Relaxed crystal structures

Li8TiO6 (R-3), relaxed in r2SCAN:
{"group": "R-3", "cell": {"a": 5.335, "c": 14.912}, "sites": [["Li", "6c", 0, 0, 0.3407], ["Li", "18f", 0.0213, 0.3172, 0.2143], ["Ti", "3a", 0, 0, 0], ["O", "18f", 0.0098, 0.3091, 0.0784]]}
